Relaxed structures: Pm-3m HoMg(100) on Fm-3m TiN(100)

5 cells of HoMg(100) on 8 of TiN(100), with [02-1] along [001]; the film is strained by +0.6% and +0.6% in the plane and −0.6% along its normal. The learned potential PET-MAD placed the film on the substrate, for up to three pairs of terminations. DFT then relaxed up to 6 Å on each side of the interface, with the rest of the substrate held and the rest of the film rigid, and the same atoms of each slab alone.

The interface (20 Ho, 20 Mg, 48 N and 48 Ti atoms), relaxed in r2SCAN+rVV10:
136
Lattice="5.9858 5.9858 0 -5.9858 5.9858 0 0 0 40.32" pbc="T T F"
N -2.991 2.993 6.916
N 0.001 2.993 6.916
N -5.984 5.985 6.916
N -2.992 5.985 6.916
N 0.001 5.985 6.916
N 2.994 5.985 6.916
N -2.992 8.978 6.916
N 0.001 8.978 6.916
Ti -1.496 4.487 7.098
Ti 1.496 4.487 7.098
Ti -4.489 7.48 7.098
Ti -1.496 7.48 7.098
Ti 1.496 7.48 7.098
Ti 4.489 7.48 7.098
Ti -1.496 10.473 7.098
Ti 1.496 10.473 7.098
Ti -0.002 2.991 9.1
Ti 2.991 2.991 9.1
N -1.497 4.488 9.079
N 1.496 4.488 9.079
Ti -2.995 5.984 9.1
Ti -0.002 5.984 9.1
Ti 2.991 5.984 9.1
Ti 5.984 5.984 9.1
N -4.49 7.481 9.079
N -1.497 7.481 9.079
N 1.496 7.481 9.079
N 4.489 7.481 9.079
Ti -0.002 8.977 9.1
Ti 2.991 8.977 9.1
N -1.497 10.473 9.079
N 1.496 10.473 9.079
Ti 1.494 1.496 11.18
N -0.001 2.992 11.209
N 2.992 2.992 11.209
Ti -1.499 4.489 11.18
Ti 1.494 4.489 11.18
Ti 4.487 4.489 11.18
N -2.993 5.984 11.209
N -0.001 5.984 11.209
N 2.992 5.984 11.209
N 5.985 5.984 11.209
Ti -1.499 7.482 11.18
Ti 1.494 7.482 11.18
Ti 4.487 7.482 11.18
N -0.001 8.977 11.209
N 2.992 8.977 11.209
Ti 1.494 10.475 11.18
Ti -0.008 0.013 13.332
N 1.495 1.503 13.293
Ti -0.029 2.99 13.33
Ti 2.984 2.993 13.349
N -1.501 4.489 13.264
N 1.501 4.489 13.294
Ti -2.987 5.978 13.333
Ti -0.002 5.985 13.326
Ti 2.989 6.02 13.335
N -1.507 7.492 13.298
N 1.493 7.481 13.274
N 4.489 7.479 13.266
Ti 0.016 8.954 13.343
Ti 3.005 8.963 13.314
N -1.499 10.465 13.303
N 1.491 10.472 13.284
Ti -1.454 1.458 15.353
Ti 1.508 1.509 15.442
N -0.006 3.011 15.423
Ti -1.509 4.534 15.354
Ti 1.52 4.487 15.438
N -3.01 5.986 15.422
N -0.01 5.989 15.42
N 3.001 5.983 15.435
Ti -1.529 7.513 15.432
Ti 1.47 7.461 15.37
N 2.996 8.971 15.385
Ti 1.457 10.479 15.421
N 0.004 11.962 15.433
N 2.982 3.006 15.478
N -0.001 8.968 15.455
Ti -1.498 10.449 15.453
Ti 3.048 8.91 17.338
Ti -0.101 3.075 17.421
Ti -3.017 5.953 17.422
Ti -0.03 5.976 17.405
Ti 0 11.961 17.439
Ti 2.944 3.033 17.529
Ti 3.031 6.074 17.454
Ti 0.063 8.9 17.496
N -1.467 1.514 17.551
N 1.448 1.518 17.627
N -1.547 4.492 17.55
N 1.525 7.464 17.587
N 1.53 10.429 17.586
N 1.471 4.541 17.652
N -1.519 7.463 17.662
N -1.477 10.479 17.658
Ho -3.936 4.156 19.823
Ho 0.904 1.587 19.903
Ho 1.433 5.157 19.95
Ho -1.679 7.118 19.985
Ho -1.261 10.546 20.008
Mg 3.728 7.189 21.626
Mg -1.016 4.285 21.762
Mg 0.481 8.203 21.9
Mg 2.688 3.118 22.069
Mg -4.406 5.758 22.279
Ho 1.504 5.672 23.681
Ho -0.955 10.537 23.73
Ho 0.231 2.133 23.83
Ho -1.921 6.857 23.771
Ho -3.268 3.272 23.9
Mg 2.708 3.299 25.601
Mg -0.883 4.496 25.601
Mg -4.475 5.693 25.601
Mg 3.905 6.89 25.601
Mg 0.314 8.088 25.601
Ho 0.314 2.102 27.471
Ho -3.277 3.299 27.471
Ho 1.511 5.693 27.471
Ho -2.08 6.89 27.471
Ho -0.883 10.482 27.471
Mg 2.71 3.298 29.347
Mg -0.882 4.495 29.347
Mg -4.473 5.692 29.347
Mg 3.907 6.889 29.347
Mg 0.315 8.086 29.347
Ho 0.313 2.1 31.261
Ho -3.278 3.297 31.261
Ho 1.511 5.691 31.261
Ho -2.081 6.889 31.261
Ho -0.884 10.48 31.261
Mg 2.71 3.296 33.219
Mg -0.882 4.493 33.219
Mg -4.473 5.69 33.219
Mg 3.907 6.887 33.219
Mg 0.315 8.084 33.219

The strained slab of Pm-3m HoMg(100) alone (20 Ho and 20 Mg atoms), relaxed in r2SCAN+rVV10:
40
Lattice="5.9858 5.9858 0 -5.9858 5.9858 0 0 0 26.88" pbc="T T F"
Ho 0.296 2.107 7.043
Ho -3.296 3.304 7.043
Ho 1.493 5.698 7.043
Ho -2.099 6.896 7.043
Ho -0.902 10.487 7.043
Mg 2.69 3.304 8.8
Mg -0.902 4.501 8.8
Mg -4.493 5.698 8.8
Mg 3.887 6.895 8.8
Mg 0.296 8.093 8.8
Ho 0.295 2.107 10.616
Ho -3.296 3.304 10.616
Ho 1.493 5.698 10.616
Ho -2.099 6.896 10.616
Ho -0.902 10.487 10.616
Mg 2.69 3.304 12.455
Mg -0.902 4.501 12.455
Mg -4.493 5.698 12.455
Mg 3.887 6.895 12.455
Mg 0.295 8.093 12.455
Ho 0.295 2.107 14.325
Ho -3.296 3.304 14.325
Ho 1.493 5.698 14.325
Ho -2.099 6.895 14.325
Ho -0.902 10.487 14.325
Mg 2.691 3.303 16.201
Mg -0.9 4.5 16.201
Mg -4.492 5.697 16.201
Mg 3.888 6.894 16.201
Mg 0.297 8.092 16.201
Ho 0.295 2.105 18.116
Ho -3.297 3.302 18.116
Ho 1.492 5.697 18.116
Ho -2.099 6.894 18.116
Ho -0.902 10.485 18.116
Mg 2.691 3.301 20.073
Mg -0.901 4.498 20.073
Mg -4.492 5.695 20.073
Mg 3.888 6.892 20.073
Mg 0.297 8.089 20.073

The interface (20 Ho, 20 Mg, 48 N and 48 Ti atoms), relaxed in r2SCAN+rVV10:
136
Lattice="5.9858 5.9858 0 -5.9858 5.9858 0 0 0 40.32" pbc="T T F"
N -2.991 2.993 7.101
N 0.001 2.993 7.101
N -5.984 5.985 7.101
N -2.992 5.985 7.101
N 0.001 5.985 7.101
N 2.994 5.985 7.101
N -2.992 8.978 7.101
N 0.001 8.978 7.101
Ti -1.496 4.487 7.284
Ti 1.496 4.487 7.284
Ti -4.489 7.48 7.284
Ti -1.496 7.48 7.284
Ti 1.496 7.48 7.284
Ti 4.489 7.48 7.284
Ti -1.496 10.473 7.284
Ti 1.496 10.473 7.284
Ti -0.002 2.991 9.285
Ti 2.991 2.991 9.285
N -1.497 4.488 9.265
N 1.496 4.488 9.265
Ti -2.995 5.984 9.285
Ti -0.002 5.984 9.285
Ti 2.991 5.984 9.285
Ti 5.984 5.984 9.285
N -4.49 7.481 9.265
N -1.497 7.481 9.265
N 1.496 7.481 9.265
N 4.489 7.481 9.265
Ti -0.002 8.977 9.285
Ti 2.991 8.977 9.285
N -1.497 10.473 9.265
N 1.496 10.473 9.265
Ti 1.494 1.496 11.365
N -0.001 2.992 11.394
N 2.992 2.992 11.394
Ti -1.499 4.489 11.365
Ti 1.494 4.489 11.365
Ti 4.487 4.489 11.365
N -2.993 5.984 11.394
N -0.001 5.984 11.394
N 2.992 5.984 11.394
N 5.985 5.984 11.394
Ti -1.499 7.482 11.365
Ti 1.494 7.482 11.365
Ti 4.487 7.482 11.365
N -0.001 8.977 11.394
N 2.992 8.977 11.394
Ti 1.494 10.475 11.365
N -1.496 1.496 13.455
Ti -0.012 2.987 13.516
Ti 3.006 3.005 13.517
N -4.489 4.495 13.476
N -1.501 4.494 13.477
N 1.495 4.488 13.47
N 4.489 4.49 13.456
Ti -2.994 5.981 13.525
Ti 0.01 5.992 13.514
Ti 3.002 5.994 13.5
Ti 5.961 5.984 13.511
N -4.486 7.478 13.482
N -1.502 7.474 13.479
N 1.493 7.479 13.453
Ti -0.002 8.978 13.506
Ti 2.991 8.957 13.511
Ti -1.472 1.532 15.55
N -0.003 0.006 15.62
N 0.003 2.995 15.623
Ti 1.492 4.448 15.6
Ti -4.488 4.503 15.614
Ti -1.509 4.491 15.62
N -3 5.978 15.646
N 0.002 5.975 15.609
N 2.996 5.987 15.591
Ti -4.463 7.493 15.623
Ti -1.524 7.471 15.615
Ti 1.466 7.495 15.551
N -2.986 8.981 15.634
N 0 8.976 15.618
N 2.977 8.978 15.617
Ti -1.484 10.443 15.56
Ti -0.029 2.968 17.643
Ti 0.06 5.996 17.607
Ti 3.045 6.035 17.567
Ti 5.916 6.005 17.632
Ti 2.934 8.901 17.622
Ti 0 8.966 17.646
N 1.518 4.51 17.742
N 4.495 4.508 17.714
Ti -3.019 5.948 17.695
N 1.5 7.465 17.697
N 4.475 7.487 17.72
Ti -2.93 9.035 17.668
N 1.501 1.517 17.781
N -1.509 4.459 17.785
N -1.475 7.454 17.789
N 1.455 10.475 17.787
Mg 1.715 4.818 19.818
Mg -1.668 4.053 19.938
Mg 1.591 1.756 19.98
Mg -1.234 7.205 19.974
Mg 1.003 10.527 19.953
Ho 1.507 7.949 21.771
Ho -0.89 1.005 21.866
Ho -2.1 9.453 21.951
Ho -3.197 5.765 22.195
Ho 0.244 4.522 22.345
Mg 0.328 10.496 23.787
Mg 1.527 2.113 23.864
Mg -2.172 3.245 23.856
Mg 2.751 5.798 23.873
Mg -0.865 7.083 23.858
Ho -0.883 0.96 25.676
Ho 0.314 4.552 25.676
Ho -3.278 5.749 25.676
Ho 1.511 8.143 25.676
Ho -2.08 9.34 25.676
Mg 1.511 2.157 27.546
Mg -2.08 3.354 27.546
Mg 2.708 5.749 27.546
Mg -0.883 6.946 27.546
Mg 0.314 10.537 27.546
Ho -0.887 0.961 29.452
Ho 0.31 4.553 29.452
Ho -3.281 5.75 29.452
Ho 1.507 8.144 29.452
Ho -2.084 9.342 29.452
Mg 1.512 2.16 31.353
Mg -2.079 3.357 31.353
Mg 2.709 5.751 31.353
Mg -0.882 6.948 31.353
Mg 0.315 10.54 31.353
Ho -0.883 0.96 33.192
Ho 0.314 4.552 33.192
Ho -3.278 5.749 33.192
Ho 1.511 8.143 33.192
Ho -2.08 9.34 33.192

The strained slab of Pm-3m HoMg(100) alone (20 Ho and 20 Mg atoms), relaxed in r2SCAN+rVV10:
40
Lattice="5.9858 5.9858 0 -5.9858 5.9858 0 0 0 26.88" pbc="T T F"
Mg 1.531 2.151 6.899
Mg -2.055 3.352 6.899
Mg 2.726 5.734 6.898
Mg -0.862 6.93 6.899
Mg 0.337 10.53 6.898
Ho -0.863 0.951 8.883
Ho 0.337 4.542 8.885
Ho -3.259 5.741 8.884
Ho 1.534 8.135 8.882
Ho -2.058 9.331 8.883
Mg 1.533 2.149 10.742
Mg -2.059 3.346 10.741
Mg 2.73 5.74 10.741
Mg -0.861 6.937 10.741
Mg 0.335 10.529 10.741
Ho -0.862 0.952 12.566
Ho 0.336 4.544 12.566
Ho -3.256 5.741 12.566
Ho 1.533 8.135 12.566
Ho -2.059 9.332 12.566
Mg 1.533 2.149 14.435
Mg -2.059 3.346 14.435
Mg 2.73 5.741 14.435
Mg -0.862 6.938 14.435
Mg 0.336 10.53 14.435
Ho -0.865 0.953 16.342
Ho 0.332 4.545 16.342
Ho -3.26 5.742 16.342
Ho 1.529 8.136 16.342
Ho -2.063 9.334 16.342
Mg 1.534 2.152 18.242
Mg -2.058 3.349 18.242
Mg 2.731 5.743 18.242
Mg -0.861 6.94 18.242
Mg 0.337 10.532 18.242
Ho -0.862 0.952 20.082
Ho 0.336 4.544 20.082
Ho -3.256 5.741 20.082
Ho 1.533 8.135 20.082
Ho -2.059 9.332 20.082
